Relaxed structures from a DFT study of H at the coincidence interface of Ru(0001) with N-terminated wurtzite AlN(000-1)

They can include metastable forms and reference structures, such as a clean host or a free molecule. Learned potentials proposed many of the starting structures, and made any amorphous part.

A slab (Al36HN36Ru84, net moment 4.8 μB), relaxed in r2SCAN with the first 30 atoms held:
157
Lattice="8.1129 4.684 0 -8.1129 4.684 0 0 0 36.14" pbc="T T F"
N 0.907 1.561 13.848
N -1.787 3.129 13.848
N 3.621 3.129 13.848
N -4.502 4.696 13.848
N 0.906 4.696 13.848
N 6.315 4.696 13.848
N -1.798 6.245 13.848
N 3.611 6.245 13.848
N 0.917 7.813 13.848
Al -2.706 1.585 14.47
Al 2.703 1.585 14.47
Al -5.38 3.128 14.47
Al 0.029 3.128 14.47
Al -2.706 4.672 14.47
Al 2.702 4.672 14.47
Al -0.001 6.269 14.47
Al -2.675 7.812 14.47
Al -0.002 9.356 14.47
Ru -3.597 3.128 16.94
Ru 1.811 3.128 16.94
Ru -0.893 7.812 16.94
Ru 0.455 0.797 16.967
Ru -0.9 3.12 16.967
Ru 4.509 3.12 16.967
Ru -4.939 5.469 16.967
Ru -2.249 5.481 16.967
Ru 0.47 5.468 16.967
Ru 3.16 5.481 16.967
Ru 5.879 5.468 16.967
Ru 1.804 7.804 16.967
H 2.713 4.69 5.408
N 2.713 4.69 6.43
N -2.701 1.565 6.506
N 2.714 1.574 6.506
N 0.014 6.248 6.505
N 0.009 0.006 6.646
N -2.696 4.69 6.646
N -5.4 3.125 6.651
N 0.012 3.13 6.65
N 5.415 3.13 6.65
Al 0.982 1.565 6.977
Al -1.831 3.065 6.975
Al 3.57 3.083 6.976
Al -4.535 4.754 6.975
Al 0.893 4.752 6.975
Al 6.285 4.753 6.978
Al 3.676 6.235 6.976
Al -1.72 6.251 6.975
Al 0.872 7.752 6.977
N 0.896 1.567 8.923
N -1.787 3.141 8.922
N 3.615 3.152 8.909
N -4.491 4.678 8.922
N 0.93 4.678 8.909
N 6.325 4.678 8.923
N 3.594 6.239 8.909
N -1.808 6.25 8.922
N 0.918 7.824 8.923
Al -2.701 1.567 9.426
Al 2.715 1.572 9.426
Al 0.011 6.248 9.426
Al 0.008 0.005 9.468
Al -5.397 3.124 9.463
Al 0.012 3.132 9.463
Al 5.413 3.129 9.463
Al -2.696 4.689 9.467
Al 2.713 4.689 9.488
N 0.008 0.004 11.384
N -2.698 1.569 11.362
N 2.713 1.57 11.362
N -5.397 3.127 11.381
N 0.011 3.13 11.381
N 5.417 3.128 11.381
N -2.697 4.688 11.383
N 2.712 4.688 11.392
N 0.008 6.252 11.362
Al 0.911 1.565 11.926
Al -1.792 3.126 11.926
Al 3.617 3.125 11.931
Al -4.502 4.695 11.926
Al 0.905 4.695 11.931
Al 6.315 4.695 11.926
Al -1.793 6.249 11.926
Al 3.616 6.25 11.931
Al 0.912 7.81 11.926
Ru -0.892 1.567 19.046
Ru 1.835 1.571 19.042
Ru -4.957 3.888 19.043
Ru -2.259 3.928 19.042
Ru 0.452 3.888 19.043
Ru 3.149 3.928 19.042
Ru 5.861 3.888 19.043
Ru -3.596 6.251 19.045
Ru -0.87 6.255 19.042
Ru 1.812 6.251 19.045
Ru 4.539 6.255 19.042
Ru 0.445 8.612 19.042
Ru 0.465 0.794 21.161
Ru -3.597 3.129 21.162
Ru -0.903 3.13 21.161
Ru 1.812 3.128 21.162
Ru 4.506 3.13 21.161
Ru -4.946 5.462 21.161
Ru -2.239 5.478 21.161
Ru 0.463 5.462 21.161
Ru 3.17 5.478 21.161
Ru 5.871 5.462 21.161
Ru -0.893 7.812 21.162
Ru 1.802 7.814 21.161
Ru -0.893 1.567 23.307
Ru 1.813 1.567 23.308
Ru -4.951 3.907 23.307
Ru -2.247 3.91 23.308
Ru 0.458 3.908 23.307
Ru 3.162 3.91 23.308
Ru 5.867 3.907 23.307
Ru -3.598 6.251 23.307
Ru -0.892 6.252 23.308
Ru 1.811 6.251 23.307
Ru 4.517 6.252 23.308
Ru 0.458 8.594 23.308
Ru 0.459 0.785 25.447
Ru -3.597 3.129 25.447
Ru -0.891 3.129 25.447
Ru 1.811 3.129 25.447
Ru 4.517 3.129 25.447
Ru -4.95 5.472 25.447
Ru -2.246 5.469 25.447
Ru 0.459 5.472 25.447
Ru 3.163 5.47 25.447
Ru 5.867 5.472 25.447
Ru -0.893 7.813 25.447
Ru 1.813 7.813 25.447
Ru -0.89 1.569 27.58
Ru 1.814 1.569 27.581
Ru -4.947 3.911 27.581
Ru -2.242 3.911 27.581
Ru 0.462 3.911 27.581
Ru 3.166 3.911 27.581
Ru 5.871 3.911 27.581
Ru -3.595 6.253 27.58
Ru -0.89 6.253 27.581
Ru 1.814 6.253 27.58
Ru 4.519 6.253 27.581
Ru 0.462 8.595 27.581
Ru 0.463 0.789 29.626
Ru -3.594 3.13 29.626
Ru -0.89 3.131 29.626
Ru 1.814 3.13 29.626
Ru 4.518 3.131 29.626
Ru -4.946 5.472 29.626
Ru -2.241 5.473 29.626
Ru 0.462 5.472 29.626
Ru 3.167 5.473 29.626
Ru 5.871 5.472 29.626
Ru -0.89 7.814 29.626
Ru 1.814 7.815 29.626

A slab (Al36HN36Ru84, net moment 5.8 μB), relaxed in r2SCAN with the first 30 atoms held:
157
Lattice="8.1129 4.684 0 -8.1129 4.684 0 0 0 36.14" pbc="T T F"
N 0.907 1.561 13.848
N -1.787 3.129 13.848
N 3.621 3.129 13.848
N -4.502 4.696 13.848
N 0.906 4.696 13.848
N 6.315 4.696 13.848
N -1.798 6.245 13.848
N 3.611 6.245 13.848
N 0.917 7.813 13.848
Al -2.706 1.585 14.47
Al 2.703 1.585 14.47
Al -5.38 3.128 14.47
Al 0.029 3.128 14.47
Al -2.706 4.672 14.47
Al 2.702 4.672 14.47
Al -0.001 6.269 14.47
Al -2.675 7.812 14.47
Al -0.002 9.356 14.47
Ru -3.597 3.128 16.94
Ru 1.811 3.128 16.94
Ru -0.893 7.812 16.94
Ru 0.455 0.797 16.967
Ru -0.9 3.12 16.967
Ru 4.509 3.12 16.967
Ru -4.939 5.469 16.967
Ru -2.249 5.481 16.967
Ru 0.47 5.468 16.967
Ru 3.16 5.481 16.967
Ru 5.879 5.468 16.967
Ru 1.804 7.804 16.967
N 0.009 0.006 6.501
N -2.696 4.69 6.501
N 2.713 4.69 6.501
N -2.696 1.567 6.646
N 2.713 1.567 6.646
N -5.4 3.129 6.647
N 0.009 3.128 6.647
N 5.417 3.128 6.647
N 0.009 6.251 6.646
Al 0.874 1.504 6.973
Al -1.83 3.191 6.973
Al 3.578 3.191 6.973
Al -4.426 4.69 6.973
Al 0.982 4.69 6.973
Al 6.391 4.69 6.973
Al -1.83 6.189 6.973
Al 3.578 6.189 6.973
Al 0.874 7.875 6.973
N 0.917 1.579 8.921
N -1.787 3.117 8.92
N 3.622 3.117 8.921
N -4.512 4.69 8.921
N 0.896 4.69 8.921
N 6.305 4.69 8.921
N -1.787 6.263 8.921
N 3.621 6.263 8.921
N 0.917 7.801 8.921
Al 0.008 0.005 9.43
Al -2.696 4.689 9.43
Al 2.713 4.689 9.43
Al -2.696 1.568 9.466
Al 2.713 1.568 9.466
Al -5.399 3.129 9.466
Al 0.009 3.129 9.466
Al 5.418 3.129 9.466
Al 0.008 6.252 9.466
N 0.008 0.004 11.364
N -2.697 1.569 11.383
N 2.712 1.569 11.383
N -5.398 3.129 11.383
N 0.011 3.128 11.383
N 5.419 3.129 11.383
N -2.697 4.688 11.364
N 2.712 4.688 11.364
N 0.008 6.253 11.383
Al 0.908 1.562 11.928
Al -1.792 3.131 11.928
Al 3.617 3.131 11.928
Al -4.498 4.693 11.928
Al 0.911 4.693 11.928
Al 6.319 4.693 11.928
Al -1.797 6.246 11.928
Al 3.612 6.246 11.928
Al 0.912 7.815 11.928
Ru -0.892 1.567 19.046
Ru 1.835 1.571 19.042
Ru -4.957 3.888 19.042
Ru -2.26 3.928 19.043
Ru 0.452 3.887 19.043
Ru 3.149 3.927 19.042
Ru 5.861 3.888 19.043
Ru -3.596 6.251 19.046
Ru -0.869 6.255 19.042
Ru 1.812 6.251 19.046
Ru 4.539 6.255 19.042
Ru 0.445 8.611 19.042
Ru 0.466 0.793 21.161
Ru -3.596 3.128 21.162
Ru -0.902 3.13 21.161
Ru 1.812 3.129 21.162
Ru 4.506 3.13 21.161
Ru -4.947 5.461 21.161
Ru -2.239 5.478 21.161
Ru 0.462 5.462 21.161
Ru 3.17 5.478 21.161
Ru 5.871 5.462 21.161
Ru -0.893 7.812 21.162
Ru 1.802 7.815 21.161
Ru -0.892 1.565 23.305
Ru 1.812 1.565 23.31
Ru -4.952 3.908 23.31
Ru -2.248 3.91 23.307
Ru 0.458 3.906 23.306
Ru 3.161 3.909 23.307
Ru 5.867 3.907 23.306
Ru -3.599 6.249 23.305
Ru -0.891 6.252 23.307
Ru 1.811 6.252 23.305
Ru 4.516 6.252 23.307
Ru 0.459 8.595 23.31
Ru -0.89 3.129 25.443
Ru 4.516 3.129 25.443
Ru -2.246 5.468 25.443
Ru 0.458 5.472 25.443
Ru 3.164 5.469 25.443
Ru 5.867 5.47 25.443
Ru -0.893 7.813 25.45
Ru 0.458 0.785 25.453
Ru -3.598 3.129 25.45
Ru 1.811 3.129 25.45
Ru -4.95 5.472 25.453
Ru 1.813 7.812 25.453
Ru -0.896 1.571 27.571
Ru 1.813 1.569 27.588
Ru -4.946 3.91 27.587
Ru -2.24 3.91 27.579
Ru 0.461 3.913 27.579
Ru 3.166 3.913 27.579
Ru 5.867 3.909 27.579
Ru -0.893 6.25 27.579
Ru 1.813 6.247 27.571
Ru 4.52 6.25 27.579
Ru -3.59 6.255 27.571
Ru 0.46 8.594 27.588
Ru 0.452 0.795 29.647
Ru -3.583 3.123 29.624
Ru -0.886 3.133 29.623
Ru 1.813 3.143 29.624
Ru 4.513 3.134 29.623
Ru -4.936 5.477 29.646
Ru -2.241 5.466 29.624
Ru 0.456 5.473 29.624
Ru 3.172 5.475 29.624
Ru 5.869 5.466 29.624
Ru -0.903 7.806 29.623
Ru 1.813 7.801 29.646
H -6.302 4.69 30.705

A slab (Al36HN36Ru84, net moment 5.8 μB), relaxed in r2SCAN with the first 30 atoms held:
157
Lattice="8.1129 4.684 0 -8.1129 4.684 0 0 0 36.14" pbc="T T F"
N 0.907 1.561 13.848
N -1.787 3.129 13.848
N 3.621 3.129 13.848
N -4.502 4.696 13.848
N 0.906 4.696 13.848
N 6.315 4.696 13.848
N -1.798 6.245 13.848
N 3.611 6.245 13.848
N 0.917 7.813 13.848
Al -2.706 1.585 14.47
Al 2.703 1.585 14.47
Al -5.38 3.128 14.47
Al 0.029 3.128 14.47
Al -2.706 4.672 14.47
Al 2.702 4.672 14.47
Al -0.001 6.269 14.47
Al -2.675 7.812 14.47
Al -0.002 9.356 14.47
Ru -3.597 3.128 16.94
Ru 1.811 3.128 16.94
Ru -0.893 7.812 16.94
Ru 0.455 0.797 16.967
Ru -0.9 3.12 16.967
Ru 4.509 3.12 16.967
Ru -4.939 5.469 16.967
Ru -2.249 5.481 16.967
Ru 0.47 5.468 16.967
Ru 3.16 5.481 16.967
Ru 5.879 5.468 16.967
Ru 1.804 7.804 16.967
N 0.009 0.006 6.502
N -2.696 4.69 6.502
N 2.713 4.69 6.502
N -2.696 1.567 6.647
N 2.713 1.567 6.647
N -5.4 3.129 6.647
N 0.009 3.128 6.647
N 5.417 3.129 6.647
N 0.009 6.251 6.647
Al 0.874 1.505 6.974
Al -1.83 3.191 6.974
Al 3.578 3.191 6.974
Al -4.426 4.69 6.974
Al 0.982 4.69 6.974
Al 6.391 4.69 6.973
Al -1.83 6.189 6.974
Al 3.578 6.189 6.974
Al 0.874 7.875 6.974
N 0.917 1.579 8.921
N -1.787 3.117 8.921
N 3.622 3.117 8.921
N -4.513 4.69 8.921
N 0.896 4.69 8.921
N 6.305 4.69 8.921
N -1.787 6.263 8.921
N 3.621 6.263 8.921
N 0.917 7.801 8.921
Al 0.008 0.005 9.43
Al -2.696 4.689 9.43
Al 2.713 4.689 9.429
Al -2.696 1.568 9.467
Al 2.713 1.568 9.467
Al -5.399 3.129 9.467
Al 0.009 3.129 9.467
Al 5.418 3.129 9.467
Al 0.008 6.252 9.467
N 0.008 0.004 11.364
N -2.697 1.569 11.383
N 2.712 1.569 11.383
N -5.398 3.129 11.383
N 0.011 3.129 11.383
N 5.419 3.129 11.383
N -2.697 4.688 11.364
N 2.712 4.688 11.364
N 0.008 6.253 11.383
Al 0.907 1.562 11.928
Al -1.792 3.131 11.928
Al 3.616 3.131 11.928
Al -4.498 4.693 11.928
Al 0.911 4.693 11.928
Al 6.319 4.693 11.928
Al -1.797 6.246 11.928
Al 3.612 6.246 11.928
Al 0.912 7.815 11.928
Ru -0.892 1.567 19.046
Ru 1.834 1.572 19.043
Ru -4.957 3.888 19.043
Ru -2.26 3.928 19.041
Ru 0.452 3.888 19.043
Ru 3.149 3.928 19.043
Ru 5.861 3.887 19.044
Ru -3.596 6.251 19.045
Ru -0.87 6.255 19.042
Ru 1.813 6.251 19.046
Ru 4.539 6.255 19.042
Ru 0.445 8.612 19.043
Ru 0.465 0.794 21.162
Ru -3.597 3.129 21.162
Ru -0.903 3.13 21.161
Ru 1.811 3.128 21.163
Ru 4.506 3.129 21.161
Ru -4.946 5.461 21.16
Ru -2.239 5.478 21.161
Ru 0.462 5.461 21.16
Ru 3.169 5.478 21.162
Ru 5.871 5.463 21.16
Ru -0.893 7.812 21.163
Ru 1.802 7.813 21.161
Ru -0.894 1.568 23.308
Ru 1.812 1.567 23.308
Ru -4.949 3.907 23.308
Ru -2.247 3.91 23.312
Ru 0.456 3.907 23.308
Ru 3.162 3.91 23.306
Ru 5.866 3.908 23.307
Ru -3.597 6.249 23.308
Ru -0.893 6.25 23.308
Ru 1.81 6.25 23.306
Ru 4.517 6.253 23.308
Ru 0.458 8.594 23.306
Ru 0.458 0.786 25.447
Ru 1.81 3.129 25.446
Ru 4.518 3.128 25.447
Ru -4.95 5.471 25.445
Ru 0.458 5.472 25.445
Ru 3.163 5.471 25.446
Ru 5.867 5.472 25.445
Ru -0.894 7.812 25.446
Ru 1.814 7.813 25.446
Ru -3.598 3.129 25.454
Ru -0.892 3.129 25.455
Ru -2.246 5.469 25.454
Ru -0.89 1.567 27.578
Ru 1.816 1.567 27.58
Ru -4.95 3.91 27.578
Ru -2.243 3.911 27.587
Ru 0.464 3.91 27.578
Ru 3.165 3.911 27.575
Ru 5.87 3.913 27.58
Ru -3.597 6.255 27.578
Ru -0.89 6.255 27.578
Ru 1.81 6.252 27.58
Ru 4.516 6.25 27.578
Ru 0.461 8.595 27.575
Ru 0.46 0.794 29.622
Ru 1.808 3.129 29.622
Ru 4.521 3.127 29.622
Ru -4.959 5.478 29.623
Ru 0.472 5.478 29.623
Ru 3.167 5.478 29.622
Ru 5.87 5.459 29.623
Ru -0.895 7.81 29.622
Ru 1.817 7.814 29.622
Ru -3.62 3.116 29.654
Ru -0.868 3.117 29.654
Ru -2.242 5.5 29.655
H -2.246 3.914 30.684
